Relaxed crystal structures

BeZnSi2P4 (I-4), relaxed in HSE06:
{"group": "I-4", "cell": {"a": 5.246, "c": 10.348}, "sites": [["Be", "2a", 0, 0, 0], ["Zn", "2c", 0, 0.5, 0.25], ["Si", "2b", 0, 0, 0.5], ["Si", "2d", 0, 0.5, 0.75], ["P", "8g", 0.2358, 0.253, 0.881]]}

BeZnGe2As4 (I-4), relaxed in HSE06:
{"group": "I-4", "cell": {"a": 5.54, "c": 11.05}, "sites": [["Be", "2a", 0, 0, 0], ["Zn", "2c", 0, 0.5, 0.25], ["Ge", "2b", 0, 0, 0.5], ["Ge", "2d", 0, 0.5, 0.75], ["As", "8g", 0.2356, 0.2374, 0.8806]]}

BeZnSi2As4 (I-4), relaxed in HSE06:
{"group": "I-4", "cell": {"a": 5.471, "c": 10.807}, "sites": [["Be", "2a", 0, 0, 0], ["Zn", "2c", 0, 0.5, 0.25], ["Si", "2b", 0, 0, 0.5], ["Si", "2d", 0, 0.5, 0.75], ["As", "8g", 0.2361, 0.249, 0.8808]]}

BeCdSi2P4 (I-4), relaxed in HSE06:
{"group": "I-4", "cell": {"a": 5.371, "c": 10.455}, "sites": [["Be", "2a", 0, 0, 0], ["Cd", "2c", 0, 0.5, 0.25], ["Si", "2b", 0, 0, 0.5], ["Si", "2d", 0, 0.5, 0.75], ["P", "8g", 0.2252, 0.2668, 0.8859]]}

CdSiAs2 (I-42d), relaxed in HSE06:
{"group": "I-42d", "cell": {"a": 5.917, "c": 10.952}, "sites": [["Cd", "4a", 0, 0, 0], ["Si", "4b", 0, 0, 0.5], ["As", "8d", 0.2909, 0.25, 0.125]]}
